Relaxed structures from a DFT study of Zr on Mg's site in MgZn7Se8 (F-43m)

They can include metastable forms and reference structures, such as a clean host or a free molecule. Learned potentials proposed many of the starting structures, and made any amorphous part.

A periodic cell (4 Mg, 32 Se and 28 Zn atoms), relaxed in r2SCAN:
64
Lattice="0 11.4043 0 -11.4043 0 0 0 0 11.4043" pbc="T T T"
Zn -5.703 -0.001 0.001
Zn -2.852 2.85 0
Zn -8.554 2.85 0.003
Zn -0.001 5.701 0.001
Zn -8.555 8.552 0
Zn -2.852 8.552 0.003
Se -4.275 1.428 1.426
Se -1.425 4.277 1.425
Se -9.977 7.13 1.426
Se -7.127 9.979 1.425
Se -9.946 1.458 1.459
Se -7.157 4.247 1.455
Se -4.244 7.16 1.459
Se -1.455 9.949 1.455
Zn -8.555 0 2.852
Zn 0 2.85 2.853
Zn -5.705 2.85 2.852
Zn -8.554 5.699 2.852
Zn -2.852 5.702 2.852
Zn -5.702 8.552 2.853
Zn -0.003 8.552 2.852
Zn -2.852 11.401 2.852
Se -7.161 1.458 4.244
Se -9.946 4.244 4.244
Se -1.459 7.16 4.244
Se -4.244 9.946 4.244
Se -1.426 1.428 4.275
Se -4.275 4.276 4.275
Se -7.128 7.129 4.275
Se -9.977 9.979 4.275
Mg -5.7 0.002 5.7
Zn -0.001 -0.001 5.703
Zn -8.554 2.85 5.702
Zn -2.852 2.85 5.705
Mg -11.402 5.704 5.7
Zn -5.703 5.701 5.703
Zn -8.554 8.552 5.705
Zn -2.852 8.552 5.702
Se -9.977 1.427 7.128
Se -7.127 4.277 7.127
Se -4.275 7.129 7.128
Se -1.425 9.979 7.127
Se -4.244 1.458 7.161
Se -1.455 4.247 7.157
Se -9.946 7.16 7.161
Se -7.157 9.949 7.157
Zn -2.852 0 8.555
Zn -5.702 2.85 8.555
Zn -0.003 2.85 8.554
Zn -8.554 5.702 8.555
Zn -2.852 5.699 8.554
Zn -5.705 8.552 8.554
Zn 0 8.552 8.555
Zn -8.554 11.401 8.554
Se -1.459 1.458 9.946
Se -4.244 4.243 9.946
Se -7.161 7.16 9.946
Se -9.946 9.946 9.946
Se -7.128 1.428 9.977
Se -9.977 4.276 9.977
Se -1.426 7.129 9.977
Se -4.275 9.979 9.977
Mg -11.402 0.002 11.402
Mg -5.7 5.704 11.402

A periodic cell (3 Mg, 32 Se, 28 Zn and 1 Zr atoms, charge +2), relaxed in r2SCAN:
64
Lattice="0 11.4043 0 -11.4043 0 0 0 0 11.4043" pbc="T T T"
Zn -2.915 2.904 0.071
Zn -8.499 8.489 0.067
Se -4.296 1.427 1.427
Se -1.431 4.291 1.426
Se -9.975 7.109 1.426
Se -7.114 9.972 1.425
Se -1.444 9.959 1.443
Se -9.93 1.477 1.482
Se -7.155 4.246 1.456
Se -4.229 7.175 1.457
Zn -2.902 0.071 2.901
Zn -5.71 2.868 2.869
Zn -0.079 2.904 2.912
Zn -8.538 5.687 2.866
Zn -2.868 5.712 2.868
Zn -11.33 8.503 2.9
Zn -5.696 8.533 2.866
Zn -8.497 11.333 2.907
Se -7.165 1.461 4.236
Se -9.944 4.236 4.236
Se -1.457 7.175 4.227
Se -4.229 9.944 4.228
Se -1.429 1.426 4.296
Se -4.274 4.28 4.276
Se -7.122 7.122 4.274
Se -9.972 9.976 4.291
Mg -5.692 0.001 5.692
Zn -8.539 2.863 5.697
Zn -2.868 2.867 5.713
Mg -11.401 5.711 5.692
Zn -5.701 5.698 5.699
Zn -8.533 8.533 5.707
Zn -2.867 8.534 5.693
Zn -11.403 11.398 5.708
Se -9.972 1.428 7.114
Se -7.122 4.279 7.119
Se -4.275 7.123 7.12
Se -1.425 9.97 7.113
Se -4.236 1.459 7.166
Se -1.454 4.245 7.157
Se -9.937 7.163 7.163
Se -7.154 9.943 7.154
Zn -8.492 0.052 8.49
Zn -11.344 2.906 8.494
Zn -5.704 2.861 8.535
Zn -8.536 5.697 8.536
Zn -2.867 5.688 8.536
Zn -5.707 8.532 8.534
Zn -0.067 8.484 8.498
Zn -2.908 11.328 8.497
Se -1.481 1.475 9.928
Se -4.24 4.235 9.939
Se -7.164 7.164 9.938
Se -9.928 9.922 9.926
Se -7.117 1.427 9.972
Se -9.971 4.284 9.972
Se -1.427 7.108 9.975
Se -4.292 9.975 9.973
Zn -8.492 2.907 11.347
Zn -2.9 8.503 11.33
Zr -11.38 0.024 11.38
Zn -11.402 5.691 11.402
Mg -5.692 5.711 11.4
Zn -5.709 11.4 11.401

A periodic cell (3 Mg, 32 Se, 28 Zn and 1 Zr atoms, atomic moments summing to 1.3 μB), relaxed in r2SCAN:
64
Lattice="0 11.4043 0 -11.4043 0 0 0 0 11.4043" pbc="T T T"
Zn -8.525 2.878 0.002
Zr 0 11.402 0.003
Se -4.273 1.428 1.423
Se -1.421 4.274 1.42
Se -9.974 7.13 1.423
Se -7.128 9.98 1.422
Se -9.882 1.522 1.517
Se -7.142 4.259 1.467
Se -4.254 7.146 1.468
Se -1.525 9.879 1.523
Zn -2.847 5.689 2.849
Zn -5.711 8.549 2.849
Zn -8.525 0.007 2.876
Zn -2.881 -0.001 2.879
Zn -11.397 2.878 2.877
Zn -5.693 2.852 2.855
Zn -8.551 5.705 2.853
Zn -11.403 8.524 2.877
Se -1.422 1.426 4.269
Se -7.142 1.47 4.259
Se -9.932 4.258 4.26
Se -4.269 4.278 4.271
Se -7.123 7.127 4.271
Se -1.468 7.146 4.254
Se -4.255 9.931 4.256
Se -9.973 9.978 4.269
Zn -2.851 2.848 5.689
Zn -8.548 2.851 5.713
Mg -11.403 5.704 5.699
Zn -5.696 5.701 5.695
Zn -8.551 8.547 5.688
Zn -2.846 8.55 5.712
Mg -5.699 11.402 5.699
Zn 0 11.398 5.698
Se -9.976 1.426 7.125
Se -4.255 1.468 7.141
Se -7.12 4.281 7.119
Se -1.465 4.255 7.14
Se -9.933 7.147 7.142
Se -4.271 7.127 7.12
Se -7.146 9.934 7.141
Se -1.422 9.98 7.129
Zn -2.877 0.005 8.527
Zn -5.711 2.849 8.544
Zn -0.001 2.876 8.526
Zn -8.55 5.689 8.544
Zn -2.852 5.701 8.544
Zn -11.397 8.526 8.527
Zn -5.697 8.544 8.543
Zn -8.526 11.401 8.525
Se -1.516 1.52 9.884
Se -4.26 4.258 9.93
Se -7.145 7.143 9.931
Se -9.882 9.887 9.883
Se -7.126 1.428 9.974
Se -9.974 4.276 9.973
Se -1.426 7.128 9.97
Se -4.274 9.975 9.97
Zn -2.878 2.877 11.397
Mg -5.699 5.704 11.402
Zn 0 5.701 11.402
Zn -8.526 8.526 11.397
Zn -2.879 8.524 11.401
Zn -5.7 11.399 11.401

A periodic cell (3 Mg, 32 Se, 28 Zn and 1 Zr atoms, charge +1, atomic moments summing to 0.7 μB), relaxed in r2SCAN:
64
Lattice="0 11.4043 0 -11.4043 0 0 0 0 11.4043" pbc="T T T"
Zn -2.911 2.888 0.031
Zn -0.001 5.687 -0.001
Zn -8.507 8.504 0.028
Zn -5.706 11.39 0
Se -4.297 1.429 1.431
Se -1.427 4.272 1.422
Se -9.978 7.118 1.42
Se -7.115 9.966 1.432
Se -9.875 1.496 1.49
Se -7.144 4.256 1.462
Se -4.24 7.153 1.47
Se -1.511 9.928 1.473
Zn -2.9 0.029 2.888
Zn -5.706 2.866 2.872
Zn -0.037 2.876 2.885
Zn -8.555 5.687 2.855
Zn -2.852 5.692 2.861
Zn -11.37 8.523 2.874
Zn -5.702 8.53 2.869
Zn -8.504 11.374 2.893
Se -9.947 4.237 4.242
Se -1.454 7.162 4.232
Se -4.241 9.93 4.247
Se -1.423 1.418 4.279
Se -7.152 1.466 4.254
Se -4.266 4.275 4.281
Se -7.13 7.113 4.274
Se -9.972 9.975 4.274
Zn -8.559 2.846 5.702
Zn -2.851 2.85 5.705
Mg -11.401 5.706 5.697
Zn -5.7 5.691 5.697
Zn -8.547 8.535 5.696
Zn -2.851 8.533 5.7
Mg -5.694 11.399 5.694
Zn 0 11.387 5.702
Se -9.98 1.416 7.123
Se -4.251 1.466 7.148
Se -7.134 4.275 7.112
Se -4.269 7.115 7.118
Se -7.149 9.934 7.142
Se -1.428 9.974 7.126
Se -1.449 4.238 7.154
Se -9.941 7.16 7.161
Zn -8.5 0.024 8.507
Zn -11.375 2.872 8.523
Zn -5.712 2.861 8.532
Zn -8.552 5.686 8.54
Zn -2.851 5.685 8.539
Zn -5.704 8.529 8.532
Zn -0.034 8.514 8.524
Zn -2.906 11.371 8.512
Se -1.531 1.486 9.916
Se -4.255 4.249 9.93
Se -7.155 7.145 9.929
Se -9.877 9.911 9.908
Se -7.111 1.428 9.97
Se -9.974 4.271 9.976
Se -1.426 7.117 9.976
Se -4.292 9.965 9.967
Zr -11.385 0.012 11.391
Zn -8.496 2.893 11.375
Mg -5.694 5.709 11.401
Zn -2.895 8.511 11.372

A periodic cell (7 Mg, 64 Se, 56 Zn and 1 Zr atoms, charge +2), relaxed in r2SCAN:
128
Lattice="-11.4043 0 11.4043 0 11.4043 11.4043 -11.4043 11.4043 0" pbc="T T T"
Mg -5.701 5.697 0.003
Zn -2.925 2.921 0.082
Zn -8.484 8.481 0.079
Zn -2.924 0.084 2.923
Zn -5.728 2.873 2.874
Zn -0.084 2.923 2.924
Zn -8.533 5.679 2.873
Zn -2.874 5.726 2.874
Zn -11.328 8.487 2.924
Zn -5.681 8.532 2.873
Zn -8.486 11.331 2.922
Se -4.281 4.277 4.281
Se -7.126 7.122 4.281
Se -9.974 9.975 4.307
Se -12.834 12.832 4.308
Mg -5.702 -0.001 5.703
Zn -8.533 2.872 5.679
Zn -2.874 2.873 5.727
Mg -11.403 5.698 5.705
Zn -5.705 5.701 5.705
Zn -8.533 8.532 5.727
Zn -2.873 8.532 5.68
Zn -14.25 8.559 5.718
Zn -11.405 11.404 5.743
Mg -5.702 11.4 5.704
Zn -8.559 14.251 5.719
Mg -11.406 17.102 5.702
Se -7.128 4.276 7.128
Se -4.281 7.122 7.127
Se -12.833 9.975 7.138
Se -9.977 12.831 7.138
Se -9.953 7.159 7.161
Se -7.162 9.95 7.162
Se -15.649 12.855 7.161
Se -12.858 15.646 7.162
Zn -8.482 0.081 8.481
Zn -11.327 2.922 8.487
Zn -5.679 2.873 8.533
Zn -8.533 5.727 8.533
Zn -2.874 5.679 8.533
Zn -5.727 8.532 8.533
Zn -0.08 8.48 8.484
Zn -2.922 11.328 8.487
Zn -14.252 5.719 8.558
Zn -17.093 8.558 8.56
Zn -11.399 8.557 8.558
Zn -14.254 11.412 8.56
Zn -8.559 11.398 8.559
Zn -11.414 14.251 8.56
Zn -5.719 14.251 8.557
Zn -8.559 17.092 8.559
Se -9.947 9.943 9.947
Se -12.863 12.859 9.949
Se -9.976 4.305 9.976
Se -12.834 7.135 9.978
Se -7.16 7.158 9.954
Se -15.675 9.975 9.979
Se -4.307 9.974 9.975
Se -18.504 12.833 9.977
Se -7.138 12.831 9.977
Se -15.648 15.646 9.953
Se -9.978 15.671 9.979
Se -12.836 18.502 9.977
Zn -8.485 2.923 11.327
Zn -2.924 8.486 11.327
Zn -11.407 5.741 11.406
Zn -14.254 8.558 11.413
Zn -8.558 8.557 11.399
Zn -17.072 11.404 11.407
Mg -11.405 11.4 11.406
Zn -5.744 11.404 11.405
Zn -14.252 14.251 11.399
Zn -8.56 14.251 11.413
Mg -17.107 17.103 11.404
Zn -11.406 17.069 11.406
Zr -11.403 22.787 11.409
Se -12.836 4.303 12.835
Se -9.978 7.134 12.834
Se -18.507 9.973 12.837
Se -7.138 9.975 12.834
Se -15.674 12.83 12.834
Se -4.309 12.832 12.834
Se -12.833 15.671 12.834
Se -9.977 18.503 12.837
Se -15.65 7.158 12.859
Se -12.864 9.944 12.864
Se -21.339 12.88 12.877
Se -9.948 12.86 12.864
Se -18.568 15.644 12.874
Se -7.162 15.646 12.858
Se -15.648 18.564 12.871
Se -12.889 21.331 12.887
Zn -8.559 5.719 14.252
Zn -11.414 8.557 14.254
Zn -5.718 8.559 14.25
Zn -14.253 11.397 14.253
Zn -8.559 11.412 14.254
Zn -17.091 14.251 14.253
Zn -11.399 14.251 14.252
Zn -14.25 17.095 14.251
Se -15.649 9.949 15.649
Se -18.567 12.87 15.649
Se -21.342 15.643 15.645
Se -9.953 15.646 15.648
Se -12.869 18.565 15.65
Se -15.646 21.34 15.647
Se -12.859 7.157 15.651
Se -9.979 9.975 15.675
Se -12.834 12.83 15.675
Se -7.161 12.855 15.65
Se -15.68 15.681 15.682
Se -18.532 18.531 15.682
Zn -8.56 8.558 17.092
Zn -11.407 11.403 17.071
Zn -14.252 14.252 17.092
Zn -17.107 17.108 17.107
Se -12.836 9.972 18.507
Se -9.977 12.833 18.505
Se -18.532 15.68 18.532
Se -15.681 18.531 18.532
Se -15.646 12.87 18.568
Se -12.873 15.643 18.569
Se -21.344 18.562 18.566
Se -18.567 21.339 18.566
Se -12.875 12.876 21.343
Se -15.645 15.642 21.341
Se -18.566 18.562 21.345
Se -21.325 21.325 21.325

A periodic cell (8 Mg, 64 Se and 56 Zn atoms), relaxed in r2SCAN:
128
Lattice="-11.4043 0 11.4043 0 11.4043 11.4043 -11.4043 11.4043 0" pbc="T T T"
Zn -2.852 2.851 0
Mg -5.702 5.7 0
Zn -8.554 8.554 0
Mg -11.404 11.402 0
Zn -2.851 0.001 2.85
Zn -5.703 2.853 2.851
Zn 0 2.851 2.851
Zn -8.553 5.703 2.85
Zn -2.852 5.704 2.852
Zn -11.405 8.555 2.851
Zn -5.702 8.554 2.851
Zn -8.554 11.406 2.852
Se -4.276 4.275 4.276
Se -7.128 7.127 4.277
Se -9.978 9.977 4.276
Se -12.83 12.829 4.277
Zn -8.554 2.851 5.702
Zn -2.851 2.853 5.703
Mg -11.404 5.7 5.702
Zn -5.703 5.702 5.703
Zn -14.256 8.554 5.702
Zn -8.553 8.555 5.703
Zn -2.852 8.554 5.702
Mg -17.106 11.402 5.702
Zn -11.405 11.405 5.703
Mg -5.702 11.402 5.702
Zn -8.554 14.256 5.702
Mg -11.404 17.104 5.702
Se -7.128 4.275 7.128
Se -4.276 7.127 7.128
Se -12.83 9.977 7.128
Se -9.978 12.829 7.128
Se -9.945 7.162 7.16
Se -7.163 9.944 7.163
Se -15.647 12.864 7.16
Se -12.865 15.646 7.163
Zn -8.553 0.001 8.552
Zn -11.405 2.853 8.553
Zn -5.702 2.851 8.553
Zn -14.255 5.703 8.553
Zn -8.554 5.704 8.554
Zn -2.851 5.703 8.552
Zn -17.107 8.555 8.553
Zn -11.405 8.554 8.553
Zn -5.703 8.555 8.553
Zn 0 8.554 8.553
Zn -14.256 11.406 8.554
Zn -8.553 11.405 8.552
Zn -2.852 11.406 8.554
Zn -11.405 14.257 8.553
Zn -5.702 14.256 8.553
Zn -8.554 17.108 8.554
Se -7.16 7.162 9.945
Se -9.943 9.945 9.943
Se -12.862 12.864 9.945
Se -15.645 15.647 9.943
Se -9.978 4.275 9.979
Se -12.83 7.127 9.979
Se -15.68 9.977 9.979
Se -4.276 9.977 9.978
Se -18.532 12.829 9.979
Se -7.128 12.829 9.979
Se -9.978 15.679 9.979
Se -12.83 18.531 9.979
Zn -8.553 2.853 11.405
Zn -11.405 5.703 11.405
Zn -14.255 8.555 11.405
Zn -8.554 8.554 11.404
Zn -2.851 8.555 11.405
Zn -17.107 11.405 11.405
Mg -11.404 11.402 11.404
Zn -5.703 11.405 11.405
Zn -14.256 14.256 11.404
Zn -8.553 14.257 11.405
Mg -17.106 17.104 11.405
Zn -11.405 17.107 11.405
Se -12.83 4.275 12.831
Se -9.979 7.127 12.831
Se -18.533 9.977 12.83
Se -7.128 9.977 12.831
Se -15.681 12.829 12.83
Se -4.276 12.829 12.831
Se -12.831 15.68 12.83
Se -9.978 18.531 12.831
Se -15.646 7.162 12.862
Se -12.865 9.944 12.865
Se -21.349 12.864 12.862
Se -9.944 12.864 12.862
Se -18.567 15.646 12.865
Se -7.163 15.646 12.865
Se -15.647 18.566 12.862
Se -12.865 21.348 12.865
Zn -8.553 5.703 14.255
Zn -11.405 8.555 14.255
Zn -5.702 8.554 14.256
Zn -14.255 11.405 14.255
Zn -8.554 11.406 14.256
Zn -17.107 14.257 14.255
Zn -11.405 14.256 14.256
Zn -14.256 17.108 14.256
Se -12.862 7.162 15.647
Se -15.645 9.945 15.645
Se -18.564 12.864 15.647
Se -7.16 12.864 15.647
Se -21.347 15.647 15.645
Se -9.942 15.647 15.645
Se -12.862 18.566 15.647
Se -15.645 21.349 15.645
Se -9.978 9.977 15.681
Se -12.83 12.829 15.681
Se -15.68 15.679 15.681
Se -18.532 18.531 15.681
Zn -8.553 8.555 17.107
Zn -11.405 11.405 17.107
Zn -14.255 14.257 17.107
Zn -17.107 17.107 17.107
Se -12.83 9.977 18.533
Se -9.978 12.829 18.533
Se -18.532 15.679 18.532
Se -15.681 18.531 18.533
Se -15.646 12.864 18.564
Se -12.865 15.646 18.567
Se -21.349 18.567 18.564
Se -18.567 21.348 18.567
Se -12.862 12.864 21.349
Se -15.645 15.647 21.347
Se -18.564 18.566 21.349
Se -21.347 21.349 21.347

A periodic cell (7 Mg, 64 Se, 56 Zn and 1 Zr atoms, atomic moments summing to 1.3 μB), relaxed in r2SCAN:
128
Lattice="-11.4043 0 11.4043 0 11.4043 11.4043 -11.4043 11.4043 0" pbc="T T T"
Zn -2.877 2.877 0.006
Mg -5.702 5.701 0.01
Zn -8.531 8.531 0.004
Zr -11.407 11.402 0.005
Zn -8.554 5.705 2.85
Zn -2.874 -0.001 2.873
Zn -5.703 2.853 2.851
Zn -0.004 2.877 2.877
Zn -2.853 5.705 2.853
Zn -11.405 8.531 2.875
Zn -5.703 8.555 2.852
Zn -8.529 11.402 2.878
Se -4.277 4.276 4.277
Se -7.129 7.128 4.277
Se -9.981 9.978 4.278
Se -12.832 12.829 4.276
Mg -5.704 0.011 5.704
Zn -8.555 2.851 5.703
Zn -2.85 2.853 5.702
Mg -11.394 5.699 5.704
Zn -5.703 5.704 5.703
Mg -0.01 5.701 5.704
Zn -14.258 8.554 5.704
Zn -8.554 8.557 5.702
Zn -2.851 8.555 5.703
Zn -11.407 11.406 5.702
Mg -5.701 11.395 5.703
Zn -8.553 14.259 5.705
Se -7.129 4.276 7.129
Se -4.277 7.128 7.13
Se -12.832 9.977 7.127
Se -9.978 12.831 7.126
Se -9.943 7.165 7.161
Se -7.165 9.943 7.164
Se -15.646 12.868 7.162
Se -12.868 15.645 7.165
Zn -8.532 0.001 8.532
Zn -11.401 2.877 8.53
Zn -0.003 8.531 8.532
Zn -2.878 11.4 8.531
Zn -5.703 2.851 8.555
Zn -14.257 5.706 8.551
Zn -8.554 5.705 8.554
Zn -2.849 5.705 8.554
Zn -17.106 8.554 8.551
Zn -11.406 8.554 8.554
Zn -5.703 8.556 8.553
Zn -14.257 11.406 8.554
Zn -8.553 11.407 8.553
Zn -11.405 14.258 8.553
Zn -5.705 14.259 8.553
Se -7.161 7.164 9.943
Se -9.942 9.945 9.943
Se -12.863 12.865 9.945
Se -15.643 15.646 9.94
Se -9.977 4.278 9.979
Se -12.832 7.126 9.978
Se -15.683 9.977 9.977
Se -4.278 9.977 9.981
Se -18.533 12.831 9.979
Se -7.127 12.831 9.978
Se -9.977 15.682 9.978
Se -12.831 18.533 9.981
Zn -8.529 2.878 11.403
Zn -11.405 5.704 11.405
Mg -5.702 5.699 11.394
Zn -2.875 8.532 11.405
Zn -14.256 8.556 11.404
Zn -8.554 8.554 11.406
Zn -17.108 11.407 11.404
Mg -11.404 11.403 11.405
Zn -5.703 11.406 11.407
Zn -14.256 14.257 11.405
Zn -8.554 14.258 11.405
Zn -11.406 17.108 11.405
Se -12.831 4.28 12.832
Se -9.977 7.126 12.833
Se -18.53 9.979 12.831
Se -7.127 9.977 12.833
Se -15.683 12.831 12.832
Se -4.277 12.828 12.833
Se -12.832 15.682 12.832
Se -9.981 18.533 12.831
Se -15.647 7.164 12.864
Se -12.866 9.944 12.866
Se -21.293 12.921 12.921
Se -9.944 12.865 12.863
Se -7.165 15.646 12.868
Se -18.554 15.661 12.868
Se -15.664 18.551 12.864
Se -12.913 21.297 12.914
Zn -8.551 5.707 14.258
Zn -11.404 8.556 14.256
Zn -5.704 8.553 14.258
Zn -14.255 11.407 14.255
Zn -8.554 11.406 14.258
Zn -17.105 14.26 14.257
Zn -11.406 14.257 14.257
Zn -14.257 17.108 14.258
Se -12.864 7.164 15.647
Se -15.644 9.944 15.645
Se -7.162 12.868 15.646
Se -9.94 15.646 15.644
Se -9.977 9.976 15.684
Se -12.832 12.831 15.684
Se -18.551 12.868 15.661
Se -21.345 15.662 15.66
Se -15.68 15.68 15.681
Se -18.533 18.533 15.681
Se -12.864 18.551 15.665
Se -15.663 21.35 15.663
Zn -8.551 8.554 17.106
Zn -11.404 11.406 17.108
Zn -14.256 14.26 17.106
Zn -17.107 17.109 17.107
Se -12.83 9.978 18.531
Se -9.978 12.83 18.534
Se -18.533 15.68 18.533
Se -15.68 18.533 18.533
Se -15.659 12.869 18.553
Se -12.868 15.66 18.556
Se -21.347 18.554 18.551
Se -18.553 21.348 18.554
Zn -19.957 17.108 19.957
Se -12.921 12.921 21.293
Se -15.659 15.662 21.346
Se -18.55 18.553 21.348
Se -21.298 21.296 21.299

A periodic cell (7 Mg, 64 Se, 56 Zn and 1 Zr atoms, charge +1, atomic moments summing to 0.7 μB), relaxed in r2SCAN:
128
Lattice="-11.4043 0 11.4043 0 11.4043 11.4043 -11.4043 11.4043 0" pbc="T T T"
Zn -2.91 2.906 0.037
Mg -5.704 5.704 0.01
Zn -8.499 8.51 0.036
Zn -2.904 0.044 2.894
Zn -5.727 2.873 2.87
Zn -0.033 2.887 2.881
Zn -8.55 5.699 2.862
Zn -2.86 5.717 2.864
Zn -11.374 8.527 2.88
Zn -5.686 8.544 2.864
Zn -8.502 11.376 2.895
Se -4.279 4.28 4.278
Se -7.13 7.131 4.276
Se -9.981 9.984 4.277
Se -12.829 12.833 4.278
Mg -5.701 0.012 5.7
Zn -8.55 2.865 5.695
Zn -2.859 2.867 5.71
Mg -11.401 5.704 5.701
Zn -5.706 5.707 5.703
Mg -0.003 5.703 5.702
Zn -8.551 8.549 5.708
Zn -2.857 8.547 5.695
Zn -14.253 8.563 5.707
Zn -11.407 11.41 5.717
Mg -5.703 11.397 5.702
Zn -8.557 14.256 5.708
Se -7.13 4.279 7.128
Se -4.278 7.13 7.127
Se -12.831 9.98 7.129
Se -9.979 12.834 7.129
Se -9.951 7.163 7.158
Se -7.169 9.949 7.157
Se -15.642 12.864 7.156
Se -12.86 15.65 7.161
Zn -8.499 0.043 8.506
Zn -11.373 2.886 8.523
Zn -5.682 2.871 8.535
Zn -8.55 5.715 8.542
Zn -2.857 5.699 8.542
Zn -5.724 8.542 8.538
Zn -0.03 8.526 8.523
Zn -2.906 11.374 8.507
Zn -14.254 5.715 8.555
Zn -17.091 8.56 8.552
Zn -11.402 8.559 8.553
Zn -14.252 11.413 8.554
Zn -8.559 11.405 8.554
Zn -11.41 14.257 8.556
Zn -5.721 14.26 8.554
Zn -8.557 17.106 8.557
Se -7.167 7.16 9.947
Se -9.947 9.946 9.944
Se -12.861 12.864 9.946
Se -15.64 15.653 9.945
Se -9.98 4.284 9.979
Se -12.831 7.132 9.977
Se -15.675 9.98 9.977
Se -4.299 9.976 9.971
Se -18.51 12.842 9.971
Se -7.137 12.834 9.977
Se -9.979 15.682 9.977
Se -12.829 18.532 9.978
Zr -11.396 0.005 11.399
Zn -8.495 2.909 11.368
Zn -11.407 5.722 11.405
Mg -5.699 5.706 11.392
Zn -2.904 8.514 11.367
Zn -14.254 8.559 11.408
Zn -8.558 8.558 11.4
Zn -17.087 11.41 11.403
Mg -11.405 11.404 11.404
Zn -5.727 11.41 11.405
Zn -14.251 14.257 11.4
Zn -8.56 14.258 11.409
Zn -11.406 17.095 11.403
Se -12.833 4.284 12.832
Se -9.98 7.132 12.831
Se -18.513 9.976 12.836
Se -7.136 9.98 12.832
Se -15.674 12.833 12.83
Se -4.302 12.842 12.837
Se -12.831 15.682 12.83
Se -9.98 18.531 12.829
Se -15.645 7.161 12.861
Se -12.864 9.946 12.864
Se -21.285 12.898 12.883
Se -9.949 12.865 12.862
Se -18.55 15.662 12.871
Se -7.17 15.653 12.862
Se -15.659 18.562 12.868
Se -12.93 21.327 12.886
Zn -14.253 17.106 14.249
Zn -8.556 5.716 14.251
Zn -11.41 8.559 14.254
Zn -5.718 8.56 14.253
Zn -14.252 11.405 14.253
Zn -8.559 11.413 14.254
Zn -17.09 14.26 14.253
Zn -11.402 14.257 14.252
Se -15.642 9.949 15.65
Se -21.346 15.648 15.643
Se -9.951 15.649 15.648
Se -12.864 18.571 15.644
Se -12.859 7.163 15.651
Se -9.98 9.98 15.679
Se -12.831 12.833 15.679
Se -18.553 12.874 15.653
Se -7.168 12.863 15.653
Se -15.675 15.686 15.682
Se -18.536 18.534 15.683
Se -15.658 21.347 15.652
Zn -8.556 8.563 17.099
Zn -11.407 11.408 17.091
Zn -14.253 14.257 17.1
Zn -17.107 17.111 17.106
Se -12.83 9.982 18.531
Se -9.982 12.831 18.53
Se -18.538 15.686 18.53
Se -15.676 18.534 18.528
Se -15.661 12.874 18.558
Se -12.866 15.647 18.569
Se -21.348 18.571 18.566
Se -18.554 21.347 18.557
Se -12.929 12.895 21.328
Se -15.661 15.66 21.34
Se -18.551 18.56 21.343
Se -21.279 21.323 21.323

A periodic cell (4 Mg, 32 Se and 28 Zn atoms), relaxed in HSE06:
64
Lattice="0 11.4043 0 -11.4043 0 0 0 0 11.4043" pbc="T T T"
Zn -5.703 -0.001 0.001
Zn -2.852 2.85 0
Zn -8.554 2.85 0.003
Zn -0.001 5.701 0.001
Zn -8.555 8.552 0
Zn -2.852 8.552 0.003
Se -4.275 1.428 1.426
Se -1.425 4.277 1.425
Se -9.977 7.13 1.426
Se -7.127 9.979 1.425
Se -9.946 1.458 1.459
Se -7.157 4.247 1.455
Se -4.244 7.16 1.459
Se -1.455 9.949 1.455
Zn -8.555 0 2.852
Zn 0 2.85 2.853
Zn -5.705 2.85 2.852
Zn -8.554 5.699 2.852
Zn -2.852 5.702 2.852
Zn -5.702 8.552 2.853
Zn -0.003 8.552 2.852
Zn -2.852 11.401 2.852
Se -7.161 1.458 4.244
Se -9.946 4.244 4.244
Se -1.459 7.16 4.244
Se -4.244 9.946 4.244
Se -1.426 1.428 4.275
Se -4.275 4.276 4.275
Se -7.128 7.129 4.275
Se -9.977 9.979 4.275
Mg -5.7 0.002 5.7
Zn -0.001 -0.001 5.703
Zn -8.554 2.85 5.702
Zn -2.852 2.85 5.705
Mg -11.402 5.704 5.7
Zn -5.703 5.701 5.703
Zn -8.554 8.552 5.705
Zn -2.852 8.552 5.702
Se -9.977 1.427 7.128
Se -7.127 4.277 7.127
Se -4.275 7.129 7.128
Se -1.425 9.979 7.127
Se -4.244 1.458 7.161
Se -1.455 4.247 7.157
Se -9.946 7.16 7.161
Se -7.157 9.949 7.157
Zn -2.852 0 8.555
Zn -5.702 2.85 8.555
Zn -0.003 2.85 8.554
Zn -8.554 5.702 8.555
Zn -2.852 5.699 8.554
Zn -5.705 8.552 8.554
Zn 0 8.552 8.555
Zn -8.554 11.401 8.554
Se -1.459 1.458 9.946
Se -4.244 4.243 9.946
Se -7.161 7.16 9.946
Se -9.946 9.946 9.946
Se -7.128 1.428 9.977
Se -9.977 4.276 9.977
Se -1.426 7.129 9.977
Se -4.275 9.979 9.977
Mg -11.402 0.002 11.402
Mg -5.7 5.704 11.402

A periodic cell (3 Mg, 32 Se, 28 Zn and 1 Zr atoms, charge +2), relaxed in HSE06:
64
Lattice="0 11.4043 0 -11.4043 0 0 0 0 11.4043" pbc="T T T"
Zn -0.001 5.696 0
Zn -5.704 11.4 -0.001
Zn -2.921 2.914 0.07
Zn -8.488 8.481 0.07
Se -4.29 1.423 1.423
Se -1.425 4.287 1.423
Se -9.978 7.111 1.423
Se -7.114 9.977 1.423
Se -1.441 9.961 1.44
Se -9.932 1.47 1.478
Se -7.153 4.248 1.454
Se -4.236 7.165 1.459
Zn -2.909 0.067 2.908
Zn -5.704 2.86 2.858
Zn -0.073 2.914 2.919
Zn -8.542 5.697 2.858
Zn -2.86 5.702 2.859
Zn -11.334 8.494 2.906
Zn -5.701 8.541 2.859
Zn -8.488 11.331 2.918
Se -7.158 1.462 4.242
Se -9.94 4.243 4.242
Se -1.459 7.165 4.235
Se -4.237 9.941 4.236
Se -1.425 1.422 4.289
Se -4.274 4.276 4.274
Se -7.125 7.126 4.273
Se -9.978 9.977 4.288
Mg -5.693 0.001 5.692
Zn -8.546 2.856 5.702
Zn -2.858 2.86 5.705
Mg -11.401 5.708 5.693
Zn -5.702 5.699 5.701
Zn -8.541 8.542 5.703
Zn -2.86 8.541 5.699
Zn 0 11.4 5.703
Se -9.978 1.423 7.114
Se -7.126 4.274 7.124
Se -4.274 7.126 7.124
Se -1.424 9.977 7.112
Se -4.243 1.462 7.157
Se -1.454 4.247 7.153
Se -9.939 7.158 7.157
Se -7.153 9.947 7.152
Zn -8.489 0.06 8.488
Zn -11.34 2.911 8.489
Zn -5.704 2.855 8.544
Zn -8.544 5.696 8.543
Zn -2.859 5.696 8.541
Zn -5.703 8.541 8.54
Zn -0.071 8.481 8.487
Zn -2.918 11.33 8.487
Se -1.478 1.469 9.931
Se -4.244 4.243 9.938
Se -7.158 7.158 9.938
Se -9.932 9.922 9.931
Se -7.115 1.423 9.977
Se -9.977 4.286 9.977
Se -1.424 7.111 9.977
Se -4.289 9.976 9.977
Zn -8.489 2.912 11.34
Zn -2.906 8.494 11.334
Zr -11.379 0.021 11.379
Mg -5.693 5.708 11.4
